Relaxed structures from a DFT study of a Si dangling bond (backed by two O and one Si) near the interface of SiO2 on Si(001) (model 2)

They can include metastable forms and reference structures, such as a clean host or a free molecule. Learned potentials proposed many of the starting structures, and made any amorphous part.

A reaction's end (H8O85Si167), relaxed in r2SCAN:
260
Lattice="12.1738 0 0 0 12.1738 0 0.0833 -0.0539 29.9199" pbc="T T T"
H 12.123 8.181 0.053
Si 9.068 6.949 0.203
Si 7.027 10.748 0.541
Si 4.106 5.249 0.663
O 7.851 7.935 0.655
Si 0.932 0.409 0.815
O 8.603 5.576 0.923
H 3.524 1.232 1.115
Si 10.061 3.01 1.091
O 3.863 6.8 1.052
Si 11.164 7.755 1.087
O 2.043 11.422 1.137
Si 4.909 1.761 1.218
Si 0.024 4.097 1.216
Si 10.908 11.644 1.258
Si 7.316 8.84 1.936
O 2.986 9.1 1.88
Si 6.145 0.054 2.211
Si 8.733 4.592 2.228
Si 1.133 2.334 2.295
Si 4.736 3.76 2.367
Si 3.539 7.65 2.41
Si 2.512 10.564 2.45
Si 9.92 1.151 2.481
Si 12.055 6.068 2.459
Si 10.992 9.654 2.462
Si 6.738 4.272 3.531
Si 5.587 7.998 3.502
Si 7.929 0.66 3.634
Si 9.031 9.185 3.617
Si 4.351 11.495 3.612
Si 2.957 3.004 3.677
Si 1.796 6.675 3.7
Si 10.274 5.458 3.818
Si 0.636 10.221 3.824
Si 11.647 1.811 3.873
Si 6.129 6.124 4.894
Si 3.677 1.162 4.973
Si 7.308 2.477 4.988
Si 2.391 4.837 5.048
Si 9.639 7.348 5.042
Si 4.939 9.712 5.012
Si 8.491 10.991 5.014
Si 0.049 12.104 5.126
Si 10.972 3.654 5.155
Si 1.222 8.428 5.165
Si 5.487 1.827 6.348
Si 4.291 5.476 6.306
Si 1.895 0.56 6.416
Si 9.112 3.031 6.423
Si 7.856 6.7 6.402
Si 11.501 7.884 6.43
Si 3.103 9.09 6.4
Si 6.704 10.356 6.402
Si 10.335 11.536 6.4
Si 0.618 4.268 6.484
Si 6.097 0.008 7.736
Si 4.883 3.656 7.715
Si 3.681 7.268 7.744
Si 9.739 1.189 7.76
Si 1.251 2.395 7.769
Si 8.501 4.87 7.763
Si 12.143 6.086 7.816
Si 7.28 8.527 7.766
Si 10.938 9.725 7.779
Si 2.485 10.916 7.772
Si 7.922 0.579 9.11
Si 11.586 1.773 9.116
Si 3.069 3.033 9.114
Si 6.689 4.244 9.124
Si 1.834 6.71 9.12
Si 5.466 7.912 9.131
Si 9.11 9.115 9.123
Si 0.623 10.328 9.112
Si 4.294 11.567 9.119
Si 10.32 5.456 9.153
Si 3.67 1.198 10.491
Si 7.291 2.384 10.465
Si 10.946 3.594 10.463
Si 2.444 4.869 10.456
Si 6.101 6.094 10.475
Si 9.727 7.312 10.49
Si 1.227 8.531 10.505
Si 4.873 9.752 10.49
Si 8.528 10.94 10.49
Si 12.197 12.128 10.509
Si 9.12 2.953 11.813
Si 0.604 4.243 11.787
Si 4.276 5.477 11.815
Si 6.699 10.361 11.843
Si 1.863 0.559 11.874
Si 5.487 1.785 11.867
Si 7.912 6.724 11.852
Si 11.547 7.933 11.852
Si 3.046 9.181 11.865
Si 10.366 11.496 11.87
Si 1.252 2.434 13.138
Si 8.502 4.817 13.09
Si 12.126 6.064 13.128
Si 3.691 7.33 13.139
Si 9.714 1.128 13.21
Si 4.905 3.651 13.174
Si 7.353 8.594 13.222
Si 10.982 9.714 13.323
Si 6.037 12.119 13.265
Si 2.434 10.938 13.35
Si 11.602 1.786 14.448
Si 1.805 6.732 14.376
Si 3.085 3.03 14.498
Si 6.743 4.259 14.527
Si 10.274 5.42 14.46
Si 5.519 7.952 14.513
Si 7.874 0.508 14.6
Si 9.139 9.158 14.706
Si 0.602 10.338 14.766
Si 4.272 11.491 14.752
Si 2.546 4.974 15.688
Si 10.974 3.593 15.771
Si 6.355 6.193 15.815
Si 7.401 2.436 15.851
Si 9.405 7.103 15.869
Si 12.151 0.136 16.017
Si 3.671 1.274 15.96
Si 1.162 8.339 15.972
Si 4.865 9.558 16.123
Si 8.491 10.976 16.163
O 7.871 6.642 16.433
Si 0.613 4.476 16.944
Si 4.225 6.021 17.03
Si 11.487 7.278 17.126
Si 5.569 1.975 17.198
Si 9.356 2.597 17.18
Si 10.104 0.271 17.253
Si 1.798 0.898 17.34
Si 3.212 8.211 17.295
O 12.125 5.844 17.599
Si 6.758 9.937 17.552
O 5.314 3.315 18.088
O 6.031 0.83 18.247
H 2.165 11.942 18.232
Si 1.458 2.987 18.501
O 11.335 8.084 18.518
O 9.142 3.371 18.639
Si 4.265 4.388 18.699
O 2.999 8.511 18.902
O 2.885 3.594 19.035
Si 6.024 11.591 19.019
O 9.896 10.164 19.17
O 8.854 7.839 19.44
Si 7.299 8.374 19.369
Si 10.487 11.65 19.413
O 6.28 7.095 19.503
Si 10.257 8.648 19.56
O 4.529 11.363 19.617
O 0.461 2.904 19.777
O 12.057 11.674 19.871
O 4.872 4.923 20.1
Si 8.905 3.199 20.235
O 7.058 11.686 20.271
O 7.89 1.971 20.485
Si 2.946 8.317 20.513
H 7.054 9.194 20.576
O 9.644 0.062 20.672
Si 5.388 6.35 20.652
O 2.328 0.025 20.8
Si 8.113 0.465 21.028
O 10.309 2.875 20.963
O 8.241 4.487 20.968
O 4.094 7.267 21
O 1.463 7.876 20.973
O 11.04 8.709 20.957
Si 3.653 11.267 20.968
Si 11.896 2.743 21.195
O 3.242 9.732 21.218
Si 0.753 12.097 21.184
Si 12.203 7.908 21.735
O 0.17 1.306 21.78
O 11.694 6.378 21.8
O 6.306 5.973 21.946
O 4.555 11.722 22.224
O 0.139 3.856 22.271
Si 7.338 4.762 22.296
O 0.666 10.975 22.317
H 7.922 0.363 22.478
O 6.603 3.384 22.75
Si 12.005 5.285 22.934
O 8.865 8.108 23.005
H 8.324 7.349 23.246
O 0.136 8.621 23.196
H 8.419 8.856 23.411
O 8.24 5.227 23.573
Si 12.223 10.194 23.572
O 1.144 5.791 23.71
Si 4.586 0.009 23.765
O 4.946 1.577 23.757
O 10.714 10.75 23.794
O 10.815 5.263 24.009
Si 6.104 2.631 24.098
O 3.132 11.907 24.418
Si 9.421 4.777 24.606
O 5.705 11.401 24.621
O 9.515 3.161 24.712
O 8.2 10.616 24.744
O 7.304 1.832 24.852
O 0.954 10.486 24.893
O 3.235 5.227 25.003
O 5.609 6.36 24.958
O 6.319 8.881 24.953
Si 9.722 11.087 25.023
O 5.49 3.753 25.073
O 9.639 0.525 25.238
Si 1.649 5.408 25.179
Si 6.718 10.398 25.349
Si 8.815 1.906 25.446
Si 4.739 5.102 25.494
Si 2.381 10.973 25.495
O 0.976 3.98 25.6
Si 6.045 7.604 25.891
O 3.316 9.708 25.881
O 9.196 5.451 26.064
O 1.283 6.623 26.192
O 10.284 10.172 26.228
O 2.921 2.466 26.54
O 7.385 7.252 26.721
O 0.457 1.556 26.808
Si 1.383 2.912 26.757
O 4.857 7.912 26.941
O 2.154 11.753 26.891
O 8.771 2.236 27.024
O 6.676 10.546 26.977
O 4.726 5.162 27.111
H 3.626 2.638 27.174
Si 8.279 6.023 27.269
Si 3.728 9.002 27.289
O 12.015 8.503 27.491
Si 1.09 7.432 27.583
Si 11.122 9.873 27.567
Si 0.9 0.232 27.666
O 7.301 4.816 27.753
O 11.997 11.213 27.837
O 2.422 8.301 27.93
O 5.431 2.918 28.074
O 1.147 3.691 28.139
Si 5.767 4.511 28.147
O 5.509 0.298 28.261
O 4.418 10.061 28.316
Si 5.835 10.872 28.358
O 9.277 0.152 28.494
Si 8.875 1.722 28.537
O 9.156 6.586 28.514
O 0.918 6.278 28.726
O 10.004 9.786 28.763
Si 5.863 1.678 29.041
O 1.265 0.743 29.163
O 7.456 1.827 29.299
Si 1.31 4.787 29.293
O 9.881 2.647 29.399
O 5.49 5.127 29.606
Si 9.391 11.094 29.584
O 2.881 4.721 29.747

A reaction's end (H8O85Si167), relaxed in r2SCAN:
260
Lattice="12.1738 0 0 0 12.1738 0 0.0833 -0.0539 29.9199" pbc="T T T"
H 12.123 8.182 0.056
Si 9.069 6.949 0.209
Si 7.023 10.744 0.535
Si 4.107 5.247 0.668
O 7.851 7.933 0.66
Si 0.932 0.406 0.817
O 8.605 5.575 0.929
H 3.522 1.228 1.124
Si 10.061 3.007 1.09
O 3.867 6.799 1.056
Si 11.166 7.755 1.091
O 2.043 11.42 1.14
Si 4.907 1.756 1.22
Si 0.024 4.095 1.216
Si 10.907 11.64 1.257
Si 7.315 8.84 1.938
O 2.987 9.098 1.883
Si 6.146 0.05 2.21
Si 8.735 4.589 2.232
Si 1.134 2.333 2.296
Si 4.737 3.756 2.37
Si 3.542 7.648 2.413
Si 9.921 1.148 2.48
Si 12.056 6.065 2.462
Si 10.994 9.653 2.465
Si 2.513 10.562 2.452
Si 6.74 4.269 3.533
Si 5.589 7.997 3.506
Si 7.93 0.657 3.633
Si 9.032 9.184 3.619
Si 4.353 11.493 3.614
Si 2.958 3.001 3.68
Si 1.798 6.672 3.703
Si 10.276 5.455 3.82
Si 0.637 10.219 3.827
Si 11.649 1.809 3.873
Si 6.132 6.122 4.896
Si 3.68 1.16 4.975
Si 7.311 2.473 4.989
Si 9.641 7.346 5.044
Si 4.941 9.71 5.015
Si 8.493 10.989 5.016
Si 2.394 4.835 5.051
Si 0.052 12.104 5.128
Si 10.975 3.652 5.157
Si 1.224 8.426 5.167
Si 5.491 1.825 6.35
Si 4.295 5.475 6.308
Si 1.899 0.558 6.418
Si 9.116 3.027 6.425
Si 7.859 6.698 6.404
Si 11.504 7.882 6.432
Si 3.106 9.089 6.403
Si 6.707 10.355 6.404
Si 10.338 11.534 6.401
Si 0.621 4.266 6.487
Si 6.1 0.007 7.739
Si 4.888 3.654 7.716
Si 3.685 7.267 7.746
Si 9.743 1.185 7.761
Si 1.257 2.393 7.771
Si 8.506 4.866 7.763
Si 12.146 6.085 7.818
Si 7.284 8.526 7.767
Si 10.943 9.724 7.78
Si 2.489 10.915 7.775
Si 7.925 0.578 9.112
Si 11.592 1.767 9.116
Si 3.075 3.032 9.117
Si 6.696 4.241 9.125
Si 1.838 6.709 9.122
Si 5.471 7.911 9.133
Si 9.114 9.116 9.123
Si 0.627 10.325 9.115
Si 4.298 11.565 9.123
Si 10.323 5.454 9.155
Si 3.676 1.198 10.494
Si 7.295 2.382 10.469
Si 10.95 3.587 10.458
Si 2.45 4.869 10.457
Si 6.111 6.093 10.474
Si 9.732 7.314 10.488
Si 1.234 8.529 10.509
Si 4.879 9.751 10.494
Si 8.531 10.94 10.492
Si 0.031 12.125 10.514
Si 9.126 2.952 11.814
Si 0.607 4.234 11.78
Si 4.287 5.476 11.814
Si 6.704 10.361 11.849
Si 1.872 0.555 11.879
Si 5.492 1.782 11.873
Si 7.919 6.731 11.852
Si 11.551 7.932 11.852
Si 3.054 9.178 11.87
Si 10.369 11.498 11.87
Si 1.256 2.43 13.139
Si 8.517 4.825 13.083
Si 12.128 6.053 13.116
Si 3.71 7.327 13.141
Si 9.718 1.128 13.215
Si 4.91 3.651 13.176
Si 7.359 8.597 13.231
Si 10.983 9.716 13.32
Si 6.042 12.117 13.274
Si 2.451 10.936 13.358
Si 1.818 6.704 14.348
Si 11.606 1.789 14.454
Si 3.089 3.021 14.5
Si 6.756 4.272 14.51
Si 10.282 5.423 14.466
Si 5.528 7.959 14.534
Si 7.878 0.511 14.606
Si 9.145 9.164 14.714
Si 0.606 10.344 14.753
Si 4.288 11.48 14.777
Si 2.545 4.961 15.691
Si 7.412 2.458 15.832
Si 10.979 3.597 15.782
Si 6.37 6.192 15.816
Si 9.421 7.109 15.879
Si 1.173 8.325 15.908
Si 12.154 0.136 16.021
Si 3.676 1.271 15.968
Si 4.888 9.551 16.175
Si 8.492 10.979 16.175
O 7.883 6.647 16.439
Si 0.614 4.477 16.964
Si 4.236 6.002 17.023
Si 11.528 7.292 17.104
Si 5.587 1.992 17.175
Si 9.352 2.608 17.185
Si 10.104 0.276 17.25
Si 1.799 0.898 17.345
Si 3.179 8.175 17.261
O 12.139 5.857 17.612
Si 6.795 9.956 17.625
O 5.319 3.298 18.111
O 6.132 0.829 18.16
H 2.149 11.936 18.234
Si 1.458 2.98 18.52
O 11.449 8.169 18.467
O 9.128 3.389 18.639
Si 4.269 4.378 18.706
O 2.806 8.41 18.849
O 2.886 3.592 19.044
Si 6.014 11.658 19.039
H 4.953 9.158 19.201
O 9.889 10.145 19.18
O 8.965 7.741 19.278
Si 7.409 8.281 19.346
Si 10.458 11.645 19.407
O 6.384 7.001 19.469
Si 10.312 8.631 19.496
O 4.479 11.578 19.587
O 0.483 2.875 19.812
H 5.215 9.211 19.89
O 12.025 11.668 19.875
O 4.869 4.92 20.109
Si 8.898 3.242 20.24
O 6.981 11.787 20.326
O 7.887 2.021 20.517
Si 2.913 8.312 20.464
O 9.605 0.073 20.647
Si 5.412 6.351 20.619
O 2.276 0.085 20.815
O 7.288 9.093 20.772
O 4.12 7.303 20.917
O 11.009 8.634 20.945
Si 3.607 11.33 20.925
O 10.308 2.926 20.958
O 8.238 4.535 20.971
O 1.475 7.855 21.04
Si 8.095 0.509 21.052
O 3.189 9.78 21.067
Si 11.883 2.738 21.215
Si 0.707 12.099 21.193
H 7.441 8.592 21.579
Si 12.195 7.88 21.747
O 0.09 1.284 21.808
O 11.685 6.35 21.819
O 6.308 6.018 21.943
O 4.498 11.686 22.217
O 0.144 3.832 22.304
Si 7.341 4.805 22.308
O 0.651 10.947 22.3
H 7.952 0.408 22.506
O 6.595 3.431 22.759
Si 12.011 5.264 22.957
O 0.07 8.611 23.203
O 8.258 5.25 23.576
Si 12.208 10.192 23.571
Si 4.578 0 23.747
O 4.967 1.562 23.708
O 1.153 5.787 23.714
O 10.703 10.755 23.791
O 10.826 5.269 24.038
Si 6.1 2.634 24.084
O 3.13 11.929 24.43
Si 9.419 4.786 24.616
O 5.694 11.381 24.594
O 9.514 3.17 24.721
O 7.305 1.839 24.838
O 8.195 10.634 24.752
O 6.324 8.865 24.937
O 0.957 10.481 24.878
O 3.238 5.242 25.018
O 5.629 6.334 24.962
Si 9.712 11.095 25.023
O 5.457 3.723 25.079
O 9.645 0.535 25.238
Si 1.651 5.408 25.188
Si 6.714 10.386 25.329
Si 8.81 1.91 25.444
Si 4.742 5.091 25.502
Si 2.378 10.978 25.491
O 0.984 3.976 25.602
Si 6.05 7.595 25.881
O 3.313 9.71 25.871
O 9.196 5.459 26.074
O 1.266 6.622 26.194
O 10.288 10.173 26.22
O 2.92 2.454 26.55
O 7.38 7.254 26.735
O 0.454 1.557 26.813
Si 1.385 2.909 26.763
O 4.848 7.904 26.917
O 2.142 11.745 26.891
O 8.754 2.233 27.025
O 6.657 10.538 26.959
O 4.729 5.154 27.119
H 3.629 2.638 27.176
Si 8.277 6.026 27.279
Si 3.726 8.997 27.275
O 12.01 8.505 27.493
Si 1.084 7.433 27.585
Si 11.116 9.874 27.566
Si 0.893 0.23 27.67
O 7.305 4.813 27.762
O 11.988 11.215 27.842
O 2.42 8.3 27.92
O 5.434 2.913 28.08
O 1.149 3.694 28.14
Si 5.771 4.505 28.155
O 5.506 0.292 28.261
O 4.415 10.051 28.309
Si 5.83 10.864 28.346
O 9.277 0.151 28.494
Si 8.87 1.72 28.537
O 9.157 6.588 28.522
O 0.919 6.28 28.731
O 9.995 9.784 28.759
Si 5.861 1.67 29.044
O 1.264 0.741 29.166
O 7.454 1.817 29.306
Si 1.311 4.788 29.296
O 9.875 2.647 29.398
O 5.493 5.122 29.614
Si 9.387 11.092 29.583
O 2.882 4.722 29.751

A reaction's end (H8O85Si167), relaxed in r2SCAN:
260
Lattice="12.1738 0 0 0 12.1738 0 0.0833 -0.0539 29.9199" pbc="T T T"
H 12.121 8.178 0.054
Si 9.067 6.949 0.208
Si 7.025 10.745 0.54
Si 4.107 5.246 0.663
O 7.85 7.934 0.659
Si 0.934 0.408 0.817
O 8.601 5.575 0.926
H 3.525 1.229 1.112
Si 10.06 3.006 1.087
O 3.862 6.797 1.053
Si 11.163 7.754 1.091
O 2.042 11.42 1.14
Si 4.91 1.758 1.214
Si 0.023 4.095 1.216
Si 10.908 11.642 1.258
Si 7.313 8.839 1.939
O 2.984 9.098 1.882
Si 6.144 0.052 2.211
Si 8.732 4.588 2.228
Si 1.132 2.333 2.297
Si 4.735 3.756 2.366
Si 3.538 7.647 2.411
Si 9.919 1.149 2.48
Si 12.053 6.065 2.461
Si 10.992 9.653 2.464
Si 2.511 10.562 2.452
Si 6.737 4.27 3.531
Si 5.585 7.997 3.504
Si 7.927 0.659 3.634
Si 9.03 9.186 3.619
Si 4.35 11.494 3.613
Si 2.956 3.003 3.678
Si 1.794 6.673 3.702
Si 10.271 5.455 3.818
Si 0.634 10.22 3.826
Si 11.645 1.81 3.874
Si 6.127 6.123 4.894
Si 3.676 1.161 4.974
Si 7.306 2.475 4.989
Si 2.39 4.836 5.049
Si 9.636 7.347 5.042
Si 4.936 9.711 5.014
Si 8.489 10.991 5.016
Si 0.046 12.104 5.128
Si 10.969 3.653 5.157
Si 1.22 8.427 5.166
Si 5.485 1.827 6.35
Si 4.289 5.477 6.308
Si 1.892 0.561 6.417
Si 9.109 3.031 6.425
Si 7.854 6.701 6.403
Si 11.499 7.884 6.431
Si 3.101 9.091 6.402
Si 6.702 10.357 6.404
Si 10.333 11.537 6.402
Si 0.615 4.268 6.484
Si 6.094 0.009 7.739
Si 4.88 3.657 7.716
Si 3.678 7.269 7.745
Si 9.736 1.191 7.761
Si 1.248 2.396 7.771
Si 8.498 4.871 7.764
Si 12.14 6.086 7.817
Si 7.277 8.528 7.768
Si 10.935 9.726 7.78
Si 2.481 10.917 7.774
Si 7.919 0.581 9.112
Si 11.582 1.776 9.118
Si 3.065 3.035 9.116
Si 6.686 4.247 9.126
Si 1.831 6.712 9.121
Si 5.463 7.915 9.132
Si 9.107 9.117 9.125
Si 0.619 10.33 9.114
Si 4.29 11.569 9.121
Si 10.317 5.458 9.154
Si 3.666 1.201 10.493
Si 7.288 2.388 10.467
Si 10.943 3.597 10.464
Si 2.44 4.871 10.457
Si 6.097 6.097 10.477
Si 9.725 7.314 10.491
Si 1.224 8.533 10.506
Si 4.869 9.754 10.493
Si 8.525 10.943 10.491
Si 12.193 12.131 10.511
Si 9.116 2.958 11.815
Si 0.6 4.247 11.79
Si 4.271 5.481 11.817
Si 6.695 10.365 11.845
Si 1.857 0.563 11.875
Si 5.483 1.789 11.868
Si 7.91 6.728 11.853
Si 11.543 7.936 11.854
Si 3.042 9.184 11.867
Si 10.362 11.501 11.872
Si 1.247 2.438 13.141
Si 8.5 4.823 13.094
Si 12.122 6.068 13.132
Si 3.685 7.333 13.142
Si 9.71 1.133 13.212
Si 4.901 3.655 13.176
Si 7.351 8.598 13.222
Si 10.978 9.718 13.325
Si 6.033 12.125 13.265
Si 2.428 10.942 13.351
Si 1.799 6.736 14.382
Si 11.596 1.792 14.453
Si 3.08 3.035 14.501
Si 6.739 4.265 14.528
Si 10.27 5.426 14.467
Si 5.516 7.956 14.511
Si 7.87 0.515 14.6
Si 9.135 9.163 14.709
Si 4.265 11.499 14.75
Si 0.596 10.343 14.769
Si 2.541 4.978 15.692
Si 10.968 3.598 15.778
Si 6.351 6.199 15.817
Si 7.398 2.443 15.852
Si 9.401 7.11 15.877
Si 12.145 0.141 16.021
Si 3.664 1.28 15.962
Si 1.157 8.346 15.978
Si 4.86 9.567 16.113
Si 8.483 10.982 16.162
O 7.867 6.648 16.436
Si 0.608 4.479 16.951
Si 4.221 6.027 17.032
Si 11.485 7.284 17.138
Si 5.564 1.984 17.197
Si 9.348 2.605 17.188
Si 10.096 0.275 17.256
Si 1.792 0.903 17.344
Si 3.213 8.222 17.29
Si 6.746 9.943 17.545
O 12.123 5.848 17.604
O 5.311 3.324 18.086
O 6.031 0.84 18.245
H 2.16 11.946 18.234
Si 1.454 2.99 18.509
O 11.337 8.079 18.54
O 9.133 3.381 18.645
Si 4.262 4.394 18.702
O 3.015 8.536 18.896
O 2.883 3.598 19.035
Si 6.021 11.599 19.014
O 9.898 10.163 19.182
O 8.835 7.843 19.413
Si 7.28 8.378 19.359
Si 10.482 11.654 19.413
O 6.264 7.099 19.5
Si 10.239 8.641 19.561
O 4.526 11.379 19.617
O 0.467 2.908 19.793
O 12.054 11.677 19.866
O 4.864 4.928 20.104
Si 8.898 3.213 20.244
O 7.059 11.694 20.262
O 7.887 1.98 20.492
Si 2.951 8.334 20.504
H 7.033 9.212 20.552
O 9.641 0.065 20.675
Si 5.381 6.354 20.658
O 2.323 0.029 20.808
O 1.452 7.915 20.941
Si 8.109 0.472 21.027
O 10.306 2.88 20.962
O 8.242 4.502 20.98
O 4.08 7.271 20.998
O 10.989 8.679 20.985
Si 3.656 11.279 20.971
Si 11.889 2.742 21.205
O 3.252 9.742 21.222
Si 0.747 12.098 21.182
Si 12.206 7.901 21.718
O 0.158 1.3 21.785
O 11.733 6.362 21.78
O 6.297 5.986 21.951
O 4.558 11.738 22.223
O 0.128 3.842 22.295
Si 7.336 4.783 22.309
O 0.65 10.966 22.306
H 7.916 0.36 22.475
O 6.572 3.402 22.729
O 8.605 8.174 22.693
H 9.175 8.941 22.802
Si 12.01 5.284 22.938
O 0.129 8.608 23.186
H 7.861 8.342 23.283
O 8.221 5.179 23.61
Si 12.224 10.183 23.565
O 1.153 5.782 23.713
Si 4.593 0.01 23.769
O 4.967 1.572 23.779
O 10.693 10.696 23.782
O 10.808 5.307 23.998
Si 6.123 2.641 24.088
O 3.134 11.909 24.415
Si 9.431 4.784 24.611
O 5.699 11.379 24.62
O 9.585 3.17 24.734
O 7.353 1.853 24.811
O 8.206 10.647 24.768
O 5.603 6.36 24.948
O 6.362 8.865 24.936
O 0.951 10.488 24.883
O 3.241 5.203 25.012
Si 9.732 11.093 25.029
O 5.511 3.748 25.085
O 9.686 0.533 25.217
Si 1.656 5.396 25.183
Si 6.726 10.391 25.349
Si 8.853 1.914 25.431
Si 4.751 5.095 25.494
Si 2.38 10.975 25.49
O 0.974 3.972 25.602
Si 6.056 7.595 25.882
O 3.309 9.706 25.874
O 9.217 5.45 26.077
O 1.289 6.614 26.192
O 10.306 10.18 26.229
O 2.915 2.451 26.553
O 7.385 7.234 26.724
O 0.452 1.551 26.814
Si 1.379 2.906 26.762
O 4.869 7.926 26.924
O 2.15 11.751 26.886
O 8.774 2.218 27.015
O 6.665 10.525 26.977
O 4.743 5.168 27.111
H 3.625 2.647 27.174
Si 8.289 6.014 27.275
Si 3.73 9.002 27.281
O 12.023 8.499 27.49
Si 1.096 7.425 27.583
Si 11.131 9.869 27.574
Si 0.902 0.229 27.672
O 7.315 4.804 27.764
O 2.431 8.291 27.925
O 12.006 11.206 27.854
O 5.431 2.917 28.075
O 1.143 3.689 28.141
Si 5.777 4.508 28.15
O 5.511 0.294 28.256
O 4.41 10.061 28.315
Si 5.83 10.866 28.358
O 9.279 0.143 28.491
Si 8.877 1.714 28.53
O 9.159 6.588 28.52
O 0.921 6.276 28.729
O 10.005 9.779 28.762
Si 5.864 1.674 29.037
O 1.273 0.743 29.166
O 7.458 1.821 29.291
Si 1.311 4.784 29.295
O 9.881 2.639 29.395
O 5.494 5.125 29.608
Si 9.391 11.087 29.583
O 2.884 4.717 29.745
